Relaxed structures from a DFT study of Be on Ga's site at the perfect screw dislocation in GaP (F-43m)

They can include metastable forms and reference structures, such as a clean host or a free molecule. Learned potentials proposed many of the starting structures, and made any amorphous part.

The defect in the perfect supercell (BeGa287P288), relaxed in r2SCAN:
576
Lattice="20.0321 -18.8864 0 20.0321 18.8864 0 0 0 15.4207" pbc="T T T"
P 20.031 -16.527 -0.001
Ga 22.256 -15.738 0
P 15.581 -13.38 -0.001
P 22.259 -13.377 0
Ga 17.806 -12.593 0
Ga 24.485 -12.588 -0.001
P 11.129 -10.231 0
P 17.807 -10.23 0
P 24.488 -10.228 -0.001
Ga 13.355 -9.445 0
Ga 20.034 -9.443 0
P 13.355 -7.082 0
P 20.035 -7.081 0
Ga 8.901 -6.296 0
Ga 15.582 -6.295 0
Ga 22.264 -6.297 0
P 8.902 -3.934 0
P 15.581 -3.933 0
P 22.262 -3.935 0
Ga 4.448 -3.148 0
Ga 11.128 -3.147 0
Ga 17.808 -3.146 0
P 4.45 -0.786 0
P 11.129 -0.785 0
P 17.807 -0.784 0
P 24.487 -0.789 -0.001
P 37.835 -0.791 -0.001
Ga 6.675 0.002 0
Ga 13.354 0.004 0
Ga 20.034 0.001 0
P 6.677 2.363 0
P 13.354 2.365 0
P 20.032 2.362 0
P 26.711 2.357 -0.001
P 33.387 2.354 -0.001
Ga 22.259 3.148 0
Ga 28.938 3.14 -0.001
Ga 35.611 3.142 -0.001
Ga 8.902 3.154 0
Ga 15.579 3.155 0
P 8.905 5.514 -0.001
P 15.577 5.516 -0.002
P 22.257 5.509 0
P 28.936 5.505 0
Ga 17.803 6.302 0
Ga 24.483 6.294 0
Ga 31.161 6.292 0
P 17.801 8.661 -0.001
P 24.482 8.656 0
Ga 20.025 9.445 0
Ga 26.708 9.441 0
P 26.708 11.804 0
Ga 22.25 12.591 0
P 22.255 14.952 -0.001
Ga 20.026 18.884 -0.001
Ga 18.918 -15.74 1.927
P 18.92 -13.378 1.927
P 25.597 -13.376 1.927
Ga 14.468 -12.594 1.927
Ga 21.146 -12.59 1.927
P 14.468 -10.231 1.927
P 21.148 -10.229 1.927
P 27.826 -10.227 1.926
Ga 10.015 -9.445 1.928
Ga 16.694 -9.444 1.928
Ga 23.375 -9.442 1.926
P 10.015 -7.082 1.927
P 16.695 -7.081 1.927
P 23.381 -7.081 1.925
P 30.056 -7.078 1.918
Ga 12.241 -6.296 1.928
Ga 18.922 -6.295 1.928
Ga 25.614 -6.299 1.919
Ga 32.295 -6.313 1.875
P 5.563 -3.934 1.927
P 12.242 -3.933 1.927
P 18.921 -3.933 1.928
P 25.604 -3.937 1.925
P 32.273 -3.943 1.919
Ga 27.835 -3.159 1.918
Ga 34.495 -3.158 1.92
Ga 7.788 -3.147 1.928
Ga 14.468 -3.146 1.928
Ga 21.149 -3.148 1.927
P 1.111 -0.788 1.927
P 7.789 -0.785 1.927
P 14.468 -0.784 1.927
P 21.147 -0.786 1.927
P 27.827 -0.794 1.925
P 34.499 -0.792 1.925
Ga 3.335 0 1.927
Ga 10.015 0.003 1.928
Ga 16.694 0.004 1.928
Ga 23.375 -0.002 1.927
Ga 30.057 -0.018 1.918
Ga 36.722 -0.005 1.926
P 30.051 2.35 1.925
P 3.338 2.361 1.927
P 10.016 2.364 1.927
P 16.692 2.365 1.927
P 23.372 2.36 1.927
P 36.725 2.359 1.927
Ga 5.563 3.15 1.927
Ga 25.599 3.144 1.927
Ga 32.275 3.141 1.926
Ga 12.241 3.155 1.927
Ga 18.919 3.151 1.928
P 12.241 5.515 1.925
P 18.917 5.511 1.927
P 25.597 5.507 1.927
P 32.275 5.505 1.927
Ga 7.791 6.3 1.927
Ga 14.463 6.313 1.923
Ga 21.143 6.297 1.928
Ga 27.823 6.292 1.927
P 14.458 8.674 1.913
P 21.142 8.658 1.927
P 27.822 8.655 1.927
Ga 10.022 9.45 1.92
Ga 23.367 9.443 1.928
Ga 16.683 9.45 1.926
P 16.675 11.809 1.913
P 23.367 11.805 1.927
Ga 18.901 12.59 1.922
Ga 25.592 12.59 1.928
P 18.914 14.952 1.925
Ga 21.138 15.736 1.927
Ga 28.947 -6.301 3.846
Ga 31.169 -3.16 3.846
P 13.348 11.809 3.841
P 20.032 -16.526 3.855
Ga 22.257 -15.739 3.855
P 15.581 -13.379 3.855
P 22.259 -13.377 3.855
Ga 17.807 -12.592 3.855
Ga 24.485 -12.59 3.855
P 11.129 -10.232 3.855
P 17.808 -10.229 3.855
P 24.486 -10.229 3.855
Ga 13.355 -9.445 3.855
Ga 20.035 -9.443 3.855
Ga 26.714 -9.443 3.853
P 13.356 -7.082 3.855
P 20.037 -7.081 3.854
P 26.716 -7.082 3.853
Ga 8.901 -6.296 3.855
Ga 15.582 -6.295 3.856
Ga 22.266 -6.297 3.853
P 8.902 -3.934 3.855
P 15.582 -3.933 3.855
P 22.262 -3.935 3.854
P 28.94 -3.938 3.853
P 35.61 -3.937 3.852
Ga 24.491 -3.152 3.853
Ga 4.447 -3.148 3.855
Ga 11.128 -3.147 3.855
Ga 17.808 -3.146 3.856
P 4.45 -0.787 3.855
P 11.128 -0.785 3.855
P 17.807 -0.784 3.855
P 24.488 -0.789 3.854
P 31.164 -0.794 3.853
P 37.837 -0.788 3.854
Ga 6.675 0.001 3.855
Ga 13.354 0.004 3.855
Ga 20.034 0.001 3.855
Ga 26.716 -0.007 3.853
Ga 33.388 -0.007 3.853
P 6.677 2.362 3.855
P 13.354 2.365 3.854
P 20.032 2.363 3.855
P 26.712 2.357 3.854
P 33.388 2.357 3.854
Ga 22.259 3.148 3.855
Ga 28.939 3.139 3.853
Ga 35.612 3.144 3.855
Ga 8.902 3.151 3.855
Ga 15.578 3.156 3.854
P 8.903 5.511 3.855
P 15.576 5.518 3.852
P 22.257 5.509 3.855
P 28.937 5.504 3.854
Ga 11.129 6.302 3.854
Ga 17.803 6.301 3.855
Ga 24.483 6.294 3.855
Ga 31.162 6.292 3.855
P 11.13 8.661 3.853
P 17.802 8.661 3.853
P 24.482 8.656 3.855
Ga 20.026 9.445 3.854
Ga 26.708 9.441 3.856
Ga 13.356 9.45 3.851
P 20.023 11.806 3.851
P 26.707 11.803 3.855
Ga 15.574 12.585 3.85
Ga 22.249 12.59 3.854
P 22.255 14.952 3.854
Ga 17.801 15.735 3.854
Ga 20.029 18.885 3.855
Ga 18.918 -15.74 5.783
P 18.92 -13.378 5.783
P 25.597 -13.377 5.783
Ga 14.468 -12.593 5.783
Ga 21.146 -12.591 5.783
P 14.469 -10.23 5.783
P 21.147 -10.229 5.783
P 27.825 -10.228 5.783
Ga 10.015 -9.445 5.783
Ga 16.695 -9.443 5.783
Ga 23.374 -9.443 5.783
P 10.015 -7.083 5.782
P 16.696 -7.081 5.783
P 23.376 -7.082 5.783
P 30.051 -7.081 5.782
Ga 12.241 -6.296 5.783
Ga 18.924 -6.295 5.783
Ga 25.605 -6.298 5.783
Ga 32.279 -6.3 5.784
P 5.562 -3.935 5.782
P 12.242 -3.933 5.783
P 18.922 -3.933 5.783
P 25.601 -3.936 5.782
P 32.274 -3.937 5.782
Ga 27.83 -3.155 5.782
Ga 34.499 -3.155 5.782
Ga 7.787 -3.148 5.783
Ga 14.468 -3.146 5.783
Ga 21.15 -3.149 5.783
P 1.111 -0.787 5.782
P 7.789 -0.786 5.783
P 14.467 -0.784 5.783
P 21.148 -0.787 5.782
P 27.826 -0.791 5.782
P 34.5 -0.79 5.782
Ga 3.336 0 5.783
Ga 10.014 0.002 5.783
Ga 16.693 0.005 5.783
Ga 23.375 -0.003 5.783
Ga 30.053 -0.009 5.782
Ga 36.724 -0.004 5.783
P 3.338 2.361 5.783
P 10.015 2.363 5.783
P 16.691 2.368 5.783
P 23.373 2.36 5.782
P 30.05 2.355 5.782
P 36.725 2.36 5.782
Ga 5.564 3.149 5.783
Ga 25.599 3.144 5.783
Ga 32.275 3.143 5.783
Ga 12.241 3.153 5.783
Ga 18.918 3.151 5.783
P 12.241 5.513 5.783
P 18.916 5.512 5.782
P 25.597 5.507 5.782
P 32.275 5.506 5.782
Ga 7.791 6.298 5.783
Ga 14.466 6.303 5.783
Ga 21.142 6.298 5.783
Ga 27.824 6.29 5.783
P 14.464 8.662 5.783
P 21.141 8.659 5.782
P 27.822 8.654 5.782
Ga 10.02 9.445 5.783
Ga 16.689 9.446 5.783
Ga 23.367 9.443 5.783
P 16.688 11.806 5.782
P 23.365 11.805 5.782
Ga 18.912 12.59 5.783
Ga 25.591 12.59 5.783
P 18.916 14.952 5.782
Ga 21.14 15.737 5.783
P 20.032 -16.526 7.71
Ga 22.257 -15.739 7.711
P 15.581 -13.379 7.71
P 22.259 -13.377 7.71
Ga 17.807 -12.592 7.711
Ga 24.485 -12.589 7.711
P 11.129 -10.232 7.71
P 17.808 -10.229 7.71
P 24.487 -10.229 7.711
Ga 13.355 -9.445 7.711
Ga 20.035 -9.443 7.711
Ga 26.714 -9.442 7.713
P 13.355 -7.082 7.71
P 20.037 -7.081 7.711
P 26.716 -7.082 7.712
Ga 8.901 -6.296 7.71
Ga 15.582 -6.295 7.71
Ga 22.266 -6.297 7.713
Ga 28.947 -6.301 7.719
P 8.902 -3.934 7.71
P 15.581 -3.933 7.71
P 22.262 -3.935 7.711
P 28.939 -3.938 7.711
P 35.61 -3.936 7.712
Ga 24.491 -3.152 7.712
Ga 31.169 -3.16 7.719
Ga 4.448 -3.148 7.711
Ga 11.128 -3.147 7.71
Ga 17.808 -3.146 7.71
P 4.45 -0.787 7.71
P 11.128 -0.784 7.71
P 17.807 -0.784 7.71
P 24.487 -0.789 7.71
P 31.163 -0.794 7.711
P 37.837 -0.788 7.711
Ga 6.675 0.001 7.711
Ga 13.354 0.004 7.711
Ga 20.034 0.001 7.71
Ga 26.715 -0.006 7.712
Ga 33.388 -0.007 7.713
P 6.677 2.362 7.71
P 13.354 2.365 7.711
P 20.032 2.363 7.71
P 26.712 2.357 7.71
P 33.388 2.357 7.71
Ga 22.259 3.148 7.71
Ga 28.939 3.139 7.713
Ga 35.612 3.144 7.711
Ga 8.902 3.151 7.711
Ga 15.578 3.156 7.712
P 8.903 5.512 7.711
P 15.576 5.518 7.714
P 22.257 5.509 7.71
P 28.937 5.504 7.711
Ga 11.129 6.302 7.712
Ga 17.803 6.301 7.711
Ga 24.483 6.294 7.71
Ga 31.162 6.292 7.711
P 11.129 8.661 7.712
P 17.802 8.66 7.712
P 24.482 8.656 7.71
Ga 20.026 9.445 7.711
Ga 26.708 9.441 7.71
Ga 13.356 9.45 7.716
P 13.348 11.809 7.725
P 20.023 11.806 7.714
P 26.707 11.803 7.71
Ga 15.573 12.586 7.715
Ga 22.249 12.591 7.712
P 22.255 14.952 7.711
Ga 17.801 15.735 7.712
Ga 20.029 18.885 7.711
Ga 18.918 -15.74 9.639
P 18.92 -13.378 9.638
P 25.598 -13.376 9.638
Ga 14.468 -12.594 9.638
Ga 21.146 -12.59 9.639
P 14.468 -10.231 9.638
P 21.148 -10.229 9.638
P 27.826 -10.227 9.64
Ga 10.015 -9.445 9.638
Ga 16.694 -9.444 9.638
Ga 23.375 -9.442 9.64
P 10.015 -7.082 9.637
P 16.695 -7.081 9.638
P 23.381 -7.081 9.64
P 30.055 -7.078 9.646
Ga 12.241 -6.296 9.638
Ga 18.922 -6.295 9.638
Ga 25.613 -6.299 9.647
P 5.563 -3.934 9.638
P 12.242 -3.933 9.638
P 18.921 -3.933 9.638
P 25.603 -3.937 9.639
P 32.273 -3.943 9.646
Ga 27.834 -3.158 9.647
Ga 34.495 -3.159 9.646
Ga 7.788 -3.147 9.638
Ga 14.468 -3.146 9.638
Ga 21.149 -3.148 9.639
P 1.111 -0.787 9.638
P 7.789 -0.785 9.638
P 14.468 -0.784 9.638
P 21.147 -0.786 9.638
P 27.827 -0.793 9.639
P 34.499 -0.792 9.639
Ga 3.335 0 9.638
Ga 10.015 0.003 9.638
Ga 16.694 0.004 9.638
Ga 23.375 -0.002 9.639
Ga 30.057 -0.018 9.647
Ga 36.721 -0.005 9.64
P 3.338 2.361 9.638
P 10.016 2.365 9.639
P 16.692 2.365 9.638
P 23.372 2.36 9.637
P 30.051 2.35 9.64
P 36.725 2.359 9.638
Ga 5.563 3.15 9.639
Ga 25.599 3.145 9.638
Ga 32.275 3.141 9.639
Ga 12.241 3.155 9.639
Ga 18.919 3.151 9.638
P 12.24 5.515 9.64
P 18.918 5.511 9.638
P 25.597 5.507 9.637
P 32.275 5.505 9.638
Ga 7.791 6.301 9.64
Ga 14.463 6.314 9.644
Ga 21.143 6.297 9.638
Ga 27.823 6.292 9.638
P 21.142 8.658 9.638
P 27.822 8.655 9.637
Ga 23.367 9.443 9.638
Ga 10.022 9.451 9.646
Ga 16.684 9.45 9.64
P 23.367 11.805 9.638
Ga 18.901 12.59 9.644
Ga 25.593 12.59 9.638
P 18.914 14.952 9.64
Ga 21.138 15.737 9.639
Ga 32.294 -6.312 9.694
P 14.457 8.674 9.652
P 16.675 11.809 9.652
P 20.031 -16.527 11.566
Ga 22.256 -15.738 11.566
P 15.581 -13.38 11.566
P 22.259 -13.377 11.566
Ga 17.806 -12.593 11.566
Ga 24.486 -12.588 11.567
P 11.129 -10.231 11.565
P 17.807 -10.23 11.566
P 24.489 -10.228 11.566
Ga 13.355 -9.445 11.566
Ga 20.034 -9.443 11.566
Ga 26.717 -9.438 11.571
P 13.355 -7.082 11.565
P 20.035 -7.081 11.565
P 26.733 -7.079 11.572
Ga 8.901 -6.296 11.566
Ga 15.582 -6.295 11.566
Ga 22.264 -6.297 11.567
Ga 28.98 -6.312 11.611
P 8.902 -3.934 11.565
P 15.581 -3.933 11.565
P 22.261 -3.935 11.565
P 28.947 -3.943 11.567
P 35.606 -3.941 11.571
Ga 24.491 -3.152 11.567
Ga 31.19 -3.189 11.611
Ga 4.448 -3.148 11.566
Ga 11.128 -3.147 11.566
Ga 17.808 -3.146 11.566
P 4.45 -0.786 11.565
P 11.129 -0.784 11.566
P 17.807 -0.784 11.565
P 24.487 -0.789 11.565
P 31.167 -0.812 11.572
P 37.835 -0.79 11.566
Ga 6.675 0.002 11.566
Ga 13.354 0.004 11.566
Ga 20.034 0.001 11.566
Ga 26.715 -0.006 11.567
Ga 33.384 -0.012 11.571
P 6.678 2.364 11.566
P 13.354 2.365 11.566
P 20.032 2.362 11.565
P 26.711 2.357 11.565
P 33.387 2.354 11.566
Ga 22.259 3.148 11.566
Ga 28.938 3.141 11.566
Ga 35.611 3.142 11.567
Ga 8.903 3.154 11.566
Ga 15.579 3.155 11.566
P 8.905 5.514 11.566
P 15.578 5.516 11.567
P 22.257 5.509 11.565
P 28.936 5.505 11.565
Ga 11.129 6.311 11.568
Ga 17.803 6.302 11.566
Ga 24.483 6.294 11.566
Ga 31.161 6.292 11.566
P 11.133 8.667 11.572
P 17.801 8.661 11.566
P 24.482 8.656 11.565
Ga 20.025 9.445 11.566
Ga 26.708 9.442 11.566
Ga 13.346 9.505 11.578
P 20.026 11.806 11.567
P 26.708 11.804 11.565
Ga 15.518 12.577 11.578
Ga 22.25 12.591 11.566
P 22.255 14.952 11.565
Ga 17.792 15.732 11.568
Ga 20.027 18.884 11.566
P 13.285 11.855 11.684
Ga 18.915 -15.743 13.493
P 18.919 -13.38 13.493
P 25.602 -13.371 13.493
Ga 14.468 -12.594 13.493
Ga 21.145 -12.592 13.493
P 14.468 -10.231 13.493
P 21.147 -10.23 13.493
P 27.841 -10.214 13.493
Ga 10.015 -9.445 13.493
Ga 16.694 -9.444 13.493
Ga 23.374 -9.443 13.493
Ga 30.063 -9.382 13.493
P 10.015 -7.082 13.493
P 16.695 -7.081 13.493
P 23.377 -7.082 13.493
P 30.19 -7.033 13.492
Ga 12.241 -6.296 13.493
Ga 18.922 -6.295 13.493
Ga 25.609 -6.301 13.493
Be 32.274 -6.302 13.494
P 32.276 -4.086 13.492
P 5.563 -3.934 13.493
P 12.242 -3.933 13.493
P 18.921 -3.933 13.493
P 25.603 -3.937 13.493
Ga 27.836 -3.159 13.493
Ga 34.446 -3.187 13.493
Ga 7.788 -3.147 13.493
Ga 14.468 -3.146 13.493
Ga 21.149 -3.149 13.493
P 1.111 -0.787 13.493
P 7.79 -0.785 13.493
P 14.468 -0.784 13.493
P 21.147 -0.786 13.493
P 27.827 -0.793 13.492
P 34.492 -0.811 13.493
Ga 3.336 0.001 13.493
Ga 10.015 0.003 13.493
Ga 16.694 0.004 13.493
Ga 23.375 -0.002 13.493
Ga 30.057 -0.013 13.493
Ga 36.713 -0.015 13.493
P 3.34 2.363 13.493
P 10.016 2.364 13.493
P 16.692 2.365 13.493
P 23.372 2.36 13.493
P 30.05 2.353 13.493
P 36.722 2.352 13.493
Ga 25.599 3.144 13.493
Ga 32.275 3.141 13.493
Ga 5.565 3.153 13.493
Ga 12.241 3.155 13.493
Ga 18.919 3.151 13.493
P 12.241 5.515 13.493
P 18.917 5.512 13.493
P 25.597 5.507 13.493
P 32.275 5.506 13.493
Ga 7.797 6.312 13.494
Ga 14.464 6.313 13.493
Ga 21.143 6.297 13.493
Ga 27.823 6.292 13.493
P 14.459 8.669 13.493
P 21.142 8.658 13.493
P 27.822 8.655 13.493
Ga 23.367 9.443 13.493
Ga 16.681 9.452 13.493
P 16.681 11.81 13.493
P 23.367 11.805 13.493
Ga 18.902 12.589 13.493
Ga 25.593 12.59 13.493
P 18.915 14.951 13.493
Ga 21.138 15.737 13.493
P 13.285 11.855 15.302
Ga 26.717 -9.438 15.416
P 26.734 -7.079 15.414
Ga 28.98 -6.313 15.374
P 28.947 -3.944 15.417
P 35.605 -3.942 15.413
Ga 24.491 -3.152 15.419
Ga 31.19 -3.189 15.375
P 31.167 -0.813 15.413
Ga 26.715 -0.007 15.419
Ga 33.384 -0.012 15.416
Ga 11.129 6.312 15.419
P 11.133 8.667 15.414
Ga 13.346 9.505 15.409
P 20.026 11.806 15.419
Ga 15.518 12.576 15.409
Ga 17.791 15.731 15.418
